Relaxed structures from a DFT study of the etch step (*O)3SiF + ClF3(g) → (*O)2SiF2 + *OClF2 (ClF3 breaking the Si-O back bond) on α-cristobalite SiO2(101) with 4.9 F per nm²

They can include metastable forms, forms that only their symmetry keeps from distorting, and reference structures, such as a clean host or a free molecule. Many lattices were held, and may come from another functional. Learned potentials proposed many of the starting structures, and made any amorphous part.

A slab (1 Cl, 11 F, 8 H, 56 O and 32 Si atoms), relaxed in r2SCAN+rVV10 with the first 40 atoms held:
108
Lattice="12.8567 0 0 -2.0524 12.6918 0 0 0 25" pbc="T T F"
H 7.08 2.814 6
H 3.353 5.987 6
H -0.375 9.16 6
H 8.755 12.333 6
H 1.73 0.184 6.474
H 10.859 3.357 6.474
H 7.132 6.53 6.474
H 3.405 9.703 6.474
O 5.86 1.102 7.332
O 2.133 4.275 7.332
O 11.262 7.448 7.332
O 7.535 10.621 7.332
Si 6.589 2.542 7.355
Si 2.862 5.715 7.355
Si -0.866 8.888 7.355
Si 8.264 12.061 7.355
Si 2.254 0.295 7.843
O 9.267 0.518 7.774
Si 11.383 3.467 7.843
O 5.539 3.691 7.774
Si 7.656 6.64 7.843
O 1.812 6.864 7.774
Si 3.929 9.813 7.843
O 10.941 10.037 7.774
O 0 2.816 7.898
O 9.129 5.989 7.898
O 5.402 9.162 7.898
O 1.675 12.335 7.898
Si 5.232 0.017 8.345
O 2.383 1.84 8.29
Si 1.505 3.19 8.345
O 11.512 5.013 8.29
Si 10.634 6.363 8.345
O 7.785 8.186 8.29
Si 6.907 9.536 8.345
O 4.058 11.358 8.29
O 7.806 2.577 8.414
O 4.078 5.75 8.414
O 0.351 8.923 8.414
O 9.481 12.096 8.414
Si 9.103 1.719 8.844
Si 5.376 4.892 8.846
Si 1.65 8.065 8.846
Si 10.779 11.238 8.846
O 10.409 2.672 8.869
O 6.682 5.846 8.867
O 2.954 9.02 8.868
O -0.773 12.193 8.868
O 5.263 0.65 9.83
O 1.542 3.818 9.834
O 10.672 6.993 9.833
O 6.939 10.167 9.835
O 8.893 1.12 10.329
O 5.165 4.302 10.331
O 1.449 7.469 10.331
O 10.577 10.644 10.331
Si 4.729 0.363 11.325
O 0.285 2.086 11.322
Si 1.009 3.531 11.329
O 9.419 5.247 11.311
Si 10.134 6.695 11.325
O 5.664 8.434 11.309
Si 6.401 9.87 11.327
O 1.948 11.611 11.32
O -0.049 4.674 11.749
O 9.074 7.834 11.749
O 11.008 0.61 11.839
Si 9.534 1.26 11.804
O 3.678 1.506 11.756
O 7.278 3.797 11.823
Si 5.801 4.442 11.813
Si 2.072 7.611 11.818
Si -1.656 10.78 11.818
O 5.351 11.015 11.765
O 3.544 6.952 11.871
O -0.18 10.128 11.863
O 5.944 5.992 12.247
O 2.215 9.162 12.246
Si 12.507 0.977 12.3
O 9.659 2.804 12.257
Si 8.772 4.147 12.296
Si 5.049 7.324 12.303
Si 1.324 10.499 12.303
O -1.516 12.329 12.256
O 5.963 0.408 12.362
O 2.229 3.579 12.383
O 11.353 6.747 12.38
O 7.623 9.906 12.38
O 8.586 0.455 12.837
Si 3.529 2.725 12.808
O 4.834 3.66 12.831
Si -0.206 5.89 12.801
O 1.1 6.827 12.834
Si 8.923 9.051 12.799
O 10.23 9.988 12.827
Si 5.196 12.243 12.8
F 12.496 1.547 13.767
F 8.803 4.725 13.761
F 5.074 7.905 13.766
F 1.342 11.067 13.771
F -0.419 5.313 14.244
F 8.713 8.479 14.244
F 3.314 2.152 14.251
F 4.987 11.704 14.259
F 7.127 2.404 14.452
Cl 8.511 1.909 15.398
F 9.836 1.506 16.393
F 8.108 3.052 16.456

A slab (1 Cl, 11 F, 8 H, 56 O and 32 Si atoms), relaxed in r2SCAN+rVV10 with the first 40 atoms held:
108
Lattice="12.8567 0 0 -2.0524 12.6918 0 0 0 25" pbc="T T F"
H 7.08 2.814 6
H 3.353 5.987 6
H -0.375 9.16 6
H 8.755 12.333 6
H 1.73 0.184 6.474
H 10.859 3.357 6.474
H 7.132 6.53 6.474
H 3.405 9.703 6.474
O 5.86 1.102 7.332
O 2.133 4.275 7.332
O 11.262 7.448 7.332
O 7.535 10.621 7.332
Si 6.589 2.542 7.355
Si 2.862 5.715 7.355
Si -0.866 8.888 7.355
Si 8.264 12.061 7.355
Si 2.254 0.295 7.843
O 9.267 0.518 7.774
Si 11.383 3.467 7.843
O 5.539 3.691 7.774
Si 7.656 6.64 7.843
O 1.812 6.864 7.774
Si 3.929 9.813 7.843
O 10.941 10.037 7.774
O 0 2.816 7.898
O 9.129 5.989 7.898
O 5.402 9.162 7.898
O 1.675 12.335 7.898
Si 5.232 0.017 8.345
O 2.383 1.84 8.29
Si 1.505 3.19 8.345
O 11.512 5.013 8.29
Si 10.634 6.363 8.345
O 7.785 8.186 8.29
Si 6.907 9.536 8.345
O 4.058 11.358 8.29
O 7.806 2.577 8.414
O 4.078 5.75 8.414
O 0.351 8.923 8.414
O 9.481 12.096 8.414
Si 9.1 1.714 8.848
Si 5.378 4.895 8.842
Si 1.648 8.064 8.845
Si 10.776 11.237 8.844
O 10.406 2.668 8.868
O 6.682 5.848 8.865
O 2.953 9.019 8.867
O -0.774 12.191 8.867
O 5.267 0.655 9.831
O 1.536 3.817 9.834
O 10.693 7.011 9.823
O 6.988 10.145 9.839
O 8.885 1.1 10.332
O 5.177 4.317 10.332
O 1.441 7.454 10.323
O 10.535 10.659 10.33
Si 4.711 0.48 11.337
O 0.145 2.164 11.305
Si 0.931 3.578 11.309
O 9.274 5.392 11.279
Si 10.101 6.778 11.301
O 5.534 8.688 11.44
Si 6.45 10.02 11.352
O 1.875 11.761 11.399
O 3.701 1.695 11.673
O -0.104 4.759 11.672
O 9.096 7.973 11.686
O 5.674 11.382 11.687
Si 9.461 1.355 11.813
Si 5.749 4.577 11.822
Si 2.02 7.665 11.819
O -0.202 10.213 11.812
Si -1.674 10.845 11.801
O 3.505 7.042 11.924
O 10.911 0.666 12.002
O 7.201 3.885 11.972
O 9.644 2.939 12.065
O 5.929 6.154 12.131
O 2.125 9.221 12.193
O -1.565 12.408 12.196
Si 12.45 1.04 12.316
Si 8.737 4.249 12.267
Si 5.003 7.461 12.337
Si 1.288 10.581 12.325
O 5.932 0.571 12.399
O 2.11 3.616 12.411
O 11.282 6.775 12.399
O 7.64 9.962 12.443
Si 3.48 2.851 12.777
O 4.714 3.885 12.845
Si -0.255 5.931 12.774
O 1.04 6.88 12.831
Si 8.954 9.119 12.809
O 8.429 0.751 12.944
O 10.244 10.077 12.863
Si 4.899 12.108 12.915
F 3.837 10.907 13.198
F 12.566 1.597 13.786
F 8.889 4.741 13.758
F 1.179 11.065 13.817
F 5.068 7.883 13.851
F 3.331 2.206 14.2
F -0.45 5.293 14.194
F 8.779 8.475 14.229
F 5.301 12.064 14.506
F 9.97 2.111 14.625
Cl 8.908 0.926 14.9
F 9.206 0.984 16.553

A slab (1 Cl, 11 F, 8 H, 56 O and 32 Si atoms), relaxed in r2SCAN+rVV10 with the first 40 atoms held:
108
Lattice="12.8567 0 0 -2.0524 12.6918 0 0 0 25" pbc="T T F"
H 7.08 2.814 6
H 3.353 5.987 6
H -0.375 9.16 6
H 8.755 12.333 6
H 1.73 0.184 6.474
H 10.859 3.357 6.474
H 7.132 6.53 6.474
H 3.405 9.703 6.474
O 5.86 1.102 7.332
O 2.133 4.275 7.332
O 11.262 7.448 7.332
O 7.535 10.621 7.332
Si 6.589 2.542 7.355
Si 2.862 5.715 7.355
Si -0.866 8.888 7.355
Si 8.264 12.061 7.355
Si 2.254 0.295 7.843
O 9.267 0.518 7.774
Si 11.383 3.467 7.843
O 5.539 3.691 7.774
Si 7.656 6.64 7.843
O 1.812 6.864 7.774
Si 3.929 9.813 7.843
O 10.941 10.037 7.774
O 0 2.816 7.898
O 9.129 5.989 7.898
O 5.402 9.162 7.898
O 1.675 12.335 7.898
Si 5.232 0.017 8.345
O 2.383 1.84 8.29
Si 1.505 3.19 8.345
O 11.512 5.013 8.29
Si 10.634 6.363 8.345
O 7.785 8.186 8.29
Si 6.907 9.536 8.345
O 4.058 11.358 8.29
O 7.806 2.577 8.414
O 4.078 5.75 8.414
O 0.351 8.923 8.414
O 9.481 12.096 8.414
Si 5.375 4.893 8.844
Si 1.646 8.059 8.845
Si 10.772 11.237 8.843
Si 9.102 1.712 8.852
O 10.408 2.666 8.858
O 6.679 5.848 8.865
O 2.95 9.02 8.869
O -0.773 12.184 8.868
O 1.568 3.864 9.811
O 10.728 7.048 9.804
O 6.941 10.158 9.842
O 5.258 0.6 9.863
O 8.93 1.109 10.347
O 5.171 4.296 10.328
O 1.445 7.407 10.306
O 10.49 10.669 10.325
O 9.172 5.528 11.191
Si 4.649 0.36 11.342
O 0.34 2.139 11.289
Si 1.027 3.598 11.303
Si 10.103 6.838 11.27
Si 6.393 9.924 11.339
O 1.788 11.65 11.338
O 5.59 8.52 11.361
O 9.161 8.082 11.647
O 3.675 1.589 11.714
O -0.07 4.708 11.701
Si 9.624 1.5 11.757
O 9.838 3.107 11.808
Si 5.806 4.477 11.805
Si 2.009 7.603 11.808
O -0.297 10.078 11.783
Si -1.716 10.835 11.793
O 5.428 11.151 11.75
O 11.05 0.752 11.911
O 7.282 3.825 11.854
O 3.498 6.989 11.929
Si 8.797 4.289 12.136
O 5.925 6.042 12.194
O 2.077 9.165 12.159
O -1.468 12.385 12.164
Si 12.587 1.044 12.289
Si 5.013 7.362 12.323
Si 1.18 10.486 12.278
O 2.242 3.675 12.363
O 11.264 6.721 12.381
O 7.569 9.955 12.44
O 5.805 0.289 12.49
Si 3.524 2.791 12.784
O 4.846 3.703 12.842
Si -0.271 5.891 12.78
O 1.025 6.84 12.828
Si 8.92 9.169 12.808
O 10.159 10.187 12.893
O 8.65 1.09 12.991
Si 4.606 11.718 13.001
F 3.632 10.592 13.515
F 8.943 4.735 13.64
F -0.163 1.58 13.765
F 5.084 7.881 13.807
F 1.057 11.017 13.754
F 3.288 2.194 14.214
F -0.481 5.278 14.207
F 8.751 8.47 14.2
F 5.443 11.948 14.316
F 10.094 2.35 14.523
Cl 9.333 0.921 14.673
F 9.972 0.84 16.269

A slab (1 Cl, 11 F, 8 H, 56 O and 32 Si atoms), relaxed in r2SCAN+rVV10 with the first 40 atoms held:
108
Lattice="12.8567 0 0 -2.0524 12.6918 0 0 0 25" pbc="T T F"
H 7.08 2.814 6
H 3.353 5.987 6
H -0.375 9.16 6
H 8.755 12.333 6
H 1.73 0.184 6.474
H 10.859 3.357 6.474
H 7.132 6.53 6.474
H 3.405 9.703 6.474
O 5.86 1.102 7.332
O 2.133 4.275 7.332
O 11.262 7.448 7.332
O 7.535 10.621 7.332
Si 6.589 2.542 7.355
Si 2.862 5.715 7.355
Si -0.866 8.888 7.355
Si 8.264 12.061 7.355
Si 2.254 0.295 7.843
O 9.267 0.518 7.774
Si 11.383 3.467 7.843
O 5.539 3.691 7.774
Si 7.656 6.64 7.843
O 1.812 6.864 7.774
Si 3.929 9.813 7.843
O 10.941 10.037 7.774
O 0 2.816 7.898
O 9.129 5.989 7.898
O 5.402 9.162 7.898
O 1.675 12.335 7.898
Si 5.232 0.017 8.345
O 2.383 1.84 8.29
Si 1.505 3.19 8.345
O 11.512 5.013 8.29
Si 10.634 6.363 8.345
O 7.785 8.186 8.29
Si 6.907 9.536 8.345
O 4.058 11.358 8.29
O 7.806 2.577 8.414
O 4.078 5.75 8.414
O 0.351 8.923 8.414
O 9.481 12.096 8.414
Si 9.104 1.72 8.842
Si 5.376 4.891 8.847
Si 1.649 8.064 8.846
Si 10.779 11.237 8.846
O 10.409 2.674 8.87
O 6.681 5.846 8.867
O 2.953 9.021 8.867
O -0.774 12.194 8.867
O 5.267 0.651 9.832
O 1.537 3.816 9.835
O 10.658 6.993 9.834
O 6.942 10.166 9.833
O 8.894 1.126 10.329
O 5.177 4.295 10.332
O 1.448 7.467 10.329
O 10.577 10.644 10.33
Si 4.727 0.372 11.326
O 0.274 2.085 11.326
Si 0.994 3.531 11.328
O 9.381 5.265 11.311
Si 10.11 6.709 11.326
O 5.656 8.449 11.323
Si 6.404 9.881 11.326
O 1.954 11.62 11.33
O 3.679 1.521 11.747
O -0.061 4.679 11.742
O 5.354 11.038 11.739
Si 9.534 1.28 11.802
Si 5.795 4.446 11.821
Si 2.067 7.612 11.817
O 9.052 7.847 11.753
Si -1.653 10.776 11.817
O 11.002 0.625 11.855
O 7.264 3.78 11.881
O 3.539 6.95 11.873
O -0.171 10.134 11.852
O 9.664 2.824 12.249
O 5.943 6 12.237
O 2.221 9.164 12.238
Si 12.508 0.973 12.313
Si 8.769 4.16 12.309
Si 5.043 7.33 12.306
Si 1.328 10.5 12.304
O -1.518 12.326 12.252
O 5.957 0.423 12.375
O 2.213 3.584 12.384
O 11.334 6.745 12.378
O 7.623 9.931 12.379
O 8.568 0.486 12.834
Si 3.514 2.733 12.804
O 4.818 3.672 12.839
Si -0.221 5.895 12.795
O 1.085 6.835 12.828
Si 8.917 9.069 12.808
O 10.254 9.956 12.817
Si 5.192 12.249 12.789
F 12.526 1.558 13.775
F 8.802 4.73 13.774
F 5.063 7.893 13.774
F 1.344 11.056 13.775
F 3.299 2.149 14.243
F -0.426 5.314 14.237
F 8.695 8.492 14.248
F 5.001 11.687 14.241
F 8.986 11.798 14.519
Cl 9.965 0.323 15.178
F 8.971 1.525 15.883
F 10.902 0.367 16.485

A slab (1 Cl, 11 F, 8 H, 56 O and 32 Si atoms), relaxed in r2SCAN+rVV10 with the first 40 atoms held:
108
Lattice="12.8567 0 0 -2.0524 12.6918 0 0 0 25" pbc="T T F"
H 7.08 2.814 6
H 3.353 5.987 6
H -0.375 9.16 6
H 8.755 12.333 6
H 1.73 0.184 6.474
H 10.859 3.357 6.474
H 7.132 6.53 6.474
H 3.405 9.703 6.474
O 5.86 1.102 7.332
O 2.133 4.275 7.332
O 11.262 7.448 7.332
O 7.535 10.621 7.332
Si 6.589 2.542 7.355
Si 2.862 5.715 7.355
Si -0.866 8.888 7.355
Si 8.264 12.061 7.355
Si 2.254 0.295 7.843
O 9.267 0.518 7.774
Si 11.383 3.467 7.843
O 5.539 3.691 7.774
Si 7.656 6.64 7.843
O 1.812 6.864 7.774
Si 3.929 9.813 7.843
O 10.941 10.037 7.774
O 0 2.816 7.898
O 9.129 5.989 7.898
O 5.402 9.162 7.898
O 1.675 12.335 7.898
Si 5.232 0.017 8.345
O 2.383 1.84 8.29
Si 1.505 3.19 8.345
O 11.512 5.013 8.29
Si 10.634 6.363 8.345
O 7.785 8.186 8.29
Si 6.907 9.536 8.345
O 4.058 11.358 8.29
O 7.806 2.577 8.414
O 4.078 5.75 8.414
O 0.351 8.923 8.414
O 9.481 12.096 8.414
Si 9.103 1.719 8.843
Si 5.376 4.892 8.846
Si 1.65 8.065 8.846
Si 10.779 11.238 8.846
O 10.409 2.673 8.869
O 6.682 5.846 8.867
O 2.954 9.02 8.868
O -0.773 12.193 8.868
O 5.262 0.652 9.83
O 1.541 3.82 9.833
O 10.666 6.989 9.835
O 6.94 10.17 9.833
O 8.894 1.121 10.329
O 5.168 4.301 10.331
O 1.448 7.468 10.331
O 10.579 10.644 10.332
Si 4.725 0.367 11.325
O 0.275 2.096 11.324
Si 1.005 3.538 11.329
O 9.417 5.255 11.336
Si 10.133 6.703 11.33
O 5.669 8.436 11.307
Si 6.4 9.875 11.324
O 1.941 11.618 11.32
O -0.048 4.686 11.747
O 9.075 7.847 11.749
O 11.008 0.61 11.844
Si 9.534 1.26 11.805
O 3.678 1.513 11.756
O 7.278 3.797 11.833
Si 5.801 4.444 11.815
Si 2.075 7.615 11.815
Si -1.655 10.785 11.819
O 5.344 11.016 11.755
O 3.546 6.955 11.864
O -0.181 10.13 11.869
O 5.947 5.995 12.244
O 2.219 9.168 12.237
O -1.511 12.336 12.249
Si 12.507 0.981 12.302
O 9.657 2.803 12.261
Si 8.771 4.147 12.31
Si 5.051 7.327 12.3
Si 1.324 10.501 12.303
O 5.959 0.409 12.363
O 2.225 3.583 12.384
O 11.358 6.763 12.378
O 7.62 9.919 12.378
O 8.584 0.45 12.833
Si 3.526 2.731 12.808
O 4.83 3.667 12.832
Si -0.204 5.902 12.8
O 1.104 6.835 12.835
Si 8.92 9.064 12.799
O 10.227 10 12.83
Si 5.192 12.241 12.794
F 12.5 1.547 13.77
F 8.798 4.71 13.78
F 5.071 7.906 13.763
F 1.349 11.065 13.772
F -0.424 5.325 14.241
F 8.706 8.493 14.243
F 3.311 2.159 14.252
F 4.987 11.695 14.251
F 7.132 2.388 14.484
Cl 8.527 1.809 15.364
F 9.866 1.316 16.299
F 8.167 2.882 16.507

A slab (1 Cl, 11 F, 8 H, 56 O and 32 Si atoms), relaxed in r2SCAN+rVV10 with the first 40 atoms held:
108
Lattice="12.8567 0 0 -2.0524 12.6918 0 0 0 25" pbc="T T F"
H 7.08 2.814 6
H 3.353 5.987 6
H -0.375 9.16 6
H 8.755 12.333 6
H 1.73 0.184 6.474
H 10.859 3.357 6.474
H 7.132 6.53 6.474
H 3.405 9.703 6.474
O 5.86 1.102 7.332
O 2.133 4.275 7.332
O 11.262 7.448 7.332
O 7.535 10.621 7.332
Si 6.589 2.542 7.355
Si 2.862 5.715 7.355
Si -0.866 8.888 7.355
Si 8.264 12.061 7.355
Si 2.254 0.295 7.843
O 9.267 0.518 7.774
Si 11.383 3.467 7.843
O 5.539 3.691 7.774
Si 7.656 6.64 7.843
O 1.812 6.864 7.774
Si 3.929 9.813 7.843
O 10.941 10.037 7.774
O 0 2.816 7.898
O 9.129 5.989 7.898
O 5.402 9.162 7.898
O 1.675 12.335 7.898
Si 5.232 0.017 8.345
O 2.383 1.84 8.29
Si 1.505 3.19 8.345
O 11.512 5.013 8.29
Si 10.634 6.363 8.345
O 7.785 8.186 8.29
Si 6.907 9.536 8.345
O 4.058 11.358 8.29
O 7.806 2.577 8.414
O 4.078 5.75 8.414
O 0.351 8.923 8.414
O 9.481 12.096 8.414
Si 9.104 1.718 8.847
Si 5.377 4.892 8.845
Si 1.65 8.065 8.847
Si 10.779 11.238 8.846
O 10.408 2.673 8.868
O 6.682 5.846 8.867
O 2.953 9.021 8.867
O -0.773 12.192 8.867
O 5.255 0.65 9.831
O 1.532 3.817 9.835
O 10.678 6.988 9.833
O 6.933 10.173 9.831
O 8.895 1.127 10.333
O 5.169 4.306 10.333
O 1.46 7.471 10.335
O 10.57 10.647 10.332
Si 4.691 0.388 11.319
O 0.218 2.121 11.323
Si 0.967 3.553 11.323
O 9.346 5.289 11.306
Si 10.099 6.72 11.314
O 5.596 8.467 11.284
Si 6.361 9.893 11.312
O 1.884 11.65 11.323
O 3.656 1.557 11.721
O -0.073 4.721 11.721
O 9.059 7.892 11.688
O 5.326 11.057 11.73
Si 9.497 1.285 11.828
Si 5.772 4.467 11.826
Si 2.042 7.641 11.835
Si -1.691 10.806 11.828
O 10.966 0.624 11.899
O 7.239 3.801 11.902
O -0.221 10.143 11.905
O 3.51 6.977 11.951
O 9.642 2.841 12.237
O 5.922 6.025 12.234
O 2.188 9.199 12.235
O -1.542 12.361 12.241
Si 12.473 1.003 12.317
Si 8.75 4.177 12.308
Si 5.03 7.359 12.306
Si 1.287 10.53 12.315
O 5.908 0.426 12.376
O 2.175 3.595 12.393
O 11.295 6.753 12.397
O 7.56 9.895 12.388
O 8.508 0.516 12.839
Si 3.487 2.752 12.796
O 4.781 3.706 12.839
Si -0.246 5.915 12.796
O 1.042 6.878 12.838
Si 8.886 9.072 12.779
O 10.172 10.035 12.833
Si 5.156 12.264 12.791
F 12.516 1.572 13.783
F 8.797 4.751 13.772
F 5.134 7.958 13.765
F 1.331 11.092 13.783
F 3.287 2.15 14.229
F -0.439 5.312 14.23
F 8.699 8.415 14.192
F 4.909 11.672 14.223
F 7.527 10.851 15.172
Cl 6.528 9.698 16.007
F 5.586 8.622 16.943
F 7.02 10.381 17.381

A slab (1 Cl, 11 F, 8 H, 56 O and 32 Si atoms), relaxed in r2SCAN+rVV10 with the first 40 atoms held:
108
Lattice="12.8567 0 0 -2.0524 12.6918 0 0 0 25" pbc="T T F"
H 7.08 2.814 6
H 3.353 5.987 6
H -0.375 9.16 6
H 8.755 12.333 6
H 1.73 0.184 6.474
H 10.859 3.357 6.474
H 7.132 6.53 6.474
H 3.405 9.703 6.474
O 5.86 1.102 7.332
O 2.133 4.275 7.332
O 11.262 7.448 7.332
O 7.535 10.621 7.332
Si 6.589 2.542 7.355
Si 2.862 5.715 7.355
Si -0.866 8.888 7.355
Si 8.264 12.061 7.355
Si 2.254 0.295 7.843
O 9.267 0.518 7.774
Si 11.383 3.467 7.843
O 5.539 3.691 7.774
Si 7.656 6.64 7.843
O 1.812 6.864 7.774
Si 3.929 9.813 7.843
O 10.941 10.037 7.774
O 0 2.816 7.898
O 9.129 5.989 7.898
O 5.402 9.162 7.898
O 1.675 12.335 7.898
Si 5.232 0.017 8.345
O 2.383 1.84 8.29
Si 1.505 3.19 8.345
O 11.512 5.013 8.29
Si 10.634 6.363 8.345
O 7.785 8.186 8.29
Si 6.907 9.536 8.345
O 4.058 11.358 8.29
O 7.806 2.577 8.414
O 4.078 5.75 8.414
O 0.351 8.923 8.414
O 9.481 12.096 8.414
Si 9.103 1.719 8.844
Si 5.376 4.892 8.847
Si 1.65 8.065 8.846
Si 10.779 11.238 8.846
O 10.409 2.672 8.869
O 6.682 5.846 8.867
O 2.954 9.02 8.868
O -0.773 12.193 8.868
O 5.262 0.651 9.831
O 1.543 3.821 9.833
O 10.666 6.988 9.836
O 6.941 10.17 9.832
O 8.892 1.122 10.33
O 5.168 4.302 10.332
O 1.448 7.469 10.331
O 10.58 10.642 10.331
Si 4.731 0.362 11.326
O 0.284 2.089 11.319
Si 1.01 3.533 11.329
O 9.425 5.243 11.331
Si 10.135 6.694 11.331
O 5.675 8.425 11.3
Si 6.402 9.867 11.323
O 1.949 11.613 11.323
O 11.011 0.609 11.833
Si 9.534 1.254 11.806
O 3.681 1.505 11.762
O 7.28 3.795 11.831
Si 5.803 4.44 11.815
O -0.046 4.677 11.753
Si 2.076 7.612 11.815
O 9.075 7.834 11.755
Si -1.654 10.781 11.817
O 5.34 11.002 11.756
O 3.548 6.953 11.862
O -0.178 10.128 11.866
O 2.219 9.163 12.242
Si 12.51 0.978 12.297
O 9.654 2.794 12.272
Si 8.773 4.142 12.312
O 5.946 5.99 12.251
Si 5.052 7.324 12.298
Si 1.326 10.498 12.304
O -1.512 12.331 12.251
O 5.969 0.406 12.36
O 2.23 3.578 12.383
O 11.361 6.754 12.378
O 7.623 9.911 12.376
O 8.594 0.43 12.83
Si 3.529 2.725 12.811
O 4.835 3.659 12.833
Si -0.201 5.895 12.802
O 1.107 6.829 12.834
Si 8.921 9.057 12.8
O 10.23 9.992 12.827
Si 5.195 12.23 12.792
F 12.499 1.547 13.763
F 8.802 4.721 13.776
F 5.072 7.911 13.758
F 1.347 11.063 13.773
F -0.416 5.324 14.246
F 8.707 8.492 14.246
F 3.312 2.157 14.255
F 4.984 11.689 14.25
F 7.202 2.391 14.473
Cl 8.534 1.738 15.399
F 9.809 1.168 16.379
F 8.18 2.812 16.542

A slab (1 Cl, 11 F, 8 H, 56 O and 32 Si atoms), relaxed in r2SCAN+rVV10 with the first 40 atoms held:
108
Lattice="12.8567 0 0 -2.0524 12.6918 0 0 0 25" pbc="T T F"
H 7.08 2.814 6
H 3.353 5.987 6
H -0.375 9.16 6
H 8.755 12.333 6
H 1.73 0.184 6.474
H 10.859 3.357 6.474
H 7.132 6.53 6.474
H 3.405 9.703 6.474
O 5.86 1.102 7.332
O 2.133 4.275 7.332
O 11.262 7.448 7.332
O 7.535 10.621 7.332
Si 6.589 2.542 7.355
Si 2.862 5.715 7.355
Si -0.866 8.888 7.355
Si 8.264 12.061 7.355
Si 2.254 0.295 7.843
O 9.267 0.518 7.774
Si 11.383 3.467 7.843
O 5.539 3.691 7.774
Si 7.656 6.64 7.843
O 1.812 6.864 7.774
Si 3.929 9.813 7.843
O 10.941 10.037 7.774
O 0 2.816 7.898
O 9.129 5.989 7.898
O 5.402 9.162 7.898
O 1.675 12.335 7.898
Si 5.232 0.017 8.345
O 2.383 1.84 8.29
Si 1.505 3.19 8.345
O 11.512 5.013 8.29
Si 10.634 6.363 8.345
O 7.785 8.186 8.29
Si 6.907 9.536 8.345
O 4.058 11.358 8.29
O 7.806 2.577 8.414
O 4.078 5.75 8.414
O 0.351 8.923 8.414
O 9.481 12.096 8.414
Si 9.101 1.718 8.836
Si 5.377 4.891 8.849
Si 1.647 8.058 8.845
Si 10.772 11.235 8.845
O 10.408 2.67 8.869
O 6.68 5.848 8.865
O 2.95 9.021 8.87
O -0.774 12.185 8.868
O 1.581 3.886 9.801
O 10.712 7.045 9.808
O 6.925 10.172 9.837
O 5.267 0.597 9.863
O 8.921 1.127 10.341
O 5.208 4.28 10.335
O 1.452 7.394 10.301
O 10.492 10.658 10.324
O 9.397 5.298 11.164
O 0.666 1.995 11.274
Si 1.158 3.528 11.313
Si 10.177 6.705 11.29
O 5.722 8.403 11.317
Si 6.454 9.845 11.347
O 1.898 11.567 11.345
Si 4.714 0.301 11.354
O 11.259 0.776 11.549
O -0.214 10.017 11.646
Si 9.79 1.392 11.664
O 3.718 1.493 11.78
O 7.363 3.772 11.819
Si 5.879 4.41 11.806
O -0.02 4.515 11.802
O 3.577 6.937 11.829
Si 2.073 7.528 11.787
O 9.139 7.825 11.784
Si -1.654 10.724 11.774
O 5.429 10.977 11.861
O 9.851 2.932 12.098
Si -0.136 0.964 12.207
Si 8.861 4.2 12.209
O 5.98 5.961 12.243
O 2.122 9.076 12.206
Si 1.23 10.406 12.249
O -1.425 12.253 12.247
O 2.405 3.691 12.322
O 11.399 6.639 12.338
Si 5.078 7.292 12.288
O 7.691 9.883 12.37
O 5.909 0.242 12.457
Si 3.614 2.738 12.805
O 4.976 3.585 12.85
Si -0.179 5.779 12.799
O 1.147 6.686 12.799
Si 8.975 9.04 12.834
O 10.297 9.95 12.849
O 8.985 0.555 12.877
Si 4.611 11.646 13.064
F -0.225 1.6 13.644
F 3.559 10.605 13.602
F 8.938 4.818 13.651
F 0.996 10.935 13.712
F 5.081 7.861 13.757
F 8.732 12.213 14.103
F 3.315 2.204 14.247
F -0.417 5.264 14.26
F 8.742 8.477 14.276
Cl 9.643 0.849 14.353
F 5.406 11.963 14.374
F 8.503 2.149 14.586

A slab (1 Cl, 11 F, 8 H, 56 O and 32 Si atoms), relaxed in r2SCAN+rVV10 with the first 40 atoms held:
108
Lattice="12.8567 0 0 -2.0524 12.6918 0 0 0 25" pbc="T T F"
H 7.08 2.814 6
H 3.353 5.987 6
H -0.375 9.16 6
H 8.755 12.333 6
H 1.73 0.184 6.474
H 10.859 3.357 6.474
H 7.132 6.53 6.474
H 3.405 9.703 6.474
O 5.86 1.102 7.332
O 2.133 4.275 7.332
O 11.262 7.448 7.332
O 7.535 10.621 7.332
Si 6.589 2.542 7.355
Si 2.862 5.715 7.355
Si -0.866 8.888 7.355
Si 8.264 12.061 7.355
Si 2.254 0.295 7.843
O 9.267 0.518 7.774
Si 11.383 3.467 7.843
O 5.539 3.691 7.774
Si 7.656 6.64 7.843
O 1.812 6.864 7.774
Si 3.929 9.813 7.843
O 10.941 10.037 7.774
O 0 2.816 7.898
O 9.129 5.989 7.898
O 5.402 9.162 7.898
O 1.675 12.335 7.898
Si 5.232 0.017 8.345
O 2.383 1.84 8.29
Si 1.505 3.19 8.345
O 11.512 5.013 8.29
Si 10.634 6.363 8.345
O 7.785 8.186 8.29
Si 6.907 9.536 8.345
O 4.058 11.358 8.29
O 7.806 2.577 8.414
O 4.078 5.75 8.414
O 0.351 8.923 8.414
O 9.481 12.096 8.414
Si 5.375 4.89 8.835
Si 1.653 8.066 8.846
Si 10.777 11.239 8.842
Si 9.102 1.715 8.854
O 10.406 2.672 8.865
O 6.678 5.847 8.868
O 2.954 9.026 8.869
O -0.771 12.189 8.868
O 5.296 0.639 9.841
O 1.539 3.818 9.833
O 10.695 7.023 9.82
O 6.88 10.169 9.835
O 8.915 1.117 10.343
O 5.145 4.245 10.291
O 1.497 7.468 10.339
O 10.548 10.656 10.327
O 0.231 2.095 11.3
Si 0.98 3.526 11.317
O 9.39 5.315 11.256
Si 10.161 6.732 11.314
Si 4.781 0.433 11.353
Si 6.486 9.844 11.365
O 5.913 8.331 11.467
O 2.164 11.622 11.484
O 3.584 1.481 11.662
O 7.311 3.709 11.715
O -0.064 4.677 11.736
O -0.109 10.228 11.685
Si 9.538 1.318 11.823
Si 5.818 4.334 11.754
Si 2.127 7.606 11.824
O 9.125 7.875 11.766
Si -1.611 10.812 11.777
O 10.979 0.601 11.921
O 3.633 7.027 11.879
O 5.318 10.856 11.903
O 9.748 2.891 12.149
Si 8.78 4.174 12.211
O 5.99 5.863 12.207
O -1.509 12.355 12.233
Si 12.494 0.987 12.31
O 2.194 9.16 12.276
O 7.798 10.038 12.283
Si 1.337 10.523 12.314
O 5.949 0.747 12.414
O 2.196 3.568 12.38
O 11.391 6.761 12.361
Si 5.164 7.223 12.357
Si 3.487 2.681 12.746
O 4.832 3.562 12.763
Si -0.178 5.894 12.789
O 1.164 6.784 12.817
Si 9.015 9.118 12.788
O 10.382 9.967 12.84
O 8.542 0.682 12.919
Cl 4.449 10.269 13.374
Si 7.083 0.953 13.525
F 8.727 4.746 13.674
F 12.552 1.569 13.77
F 1.183 11.023 13.795
F 5.206 7.602 13.883
F 7.032 2.408 14.119
F 3.31 2.074 14.182
F -0.4 5.334 14.236
F 8.72 8.593 14.236
F 5.818 10.392 14.246
F 6.813 0.012 14.747
F 3.667 9.801 14.834
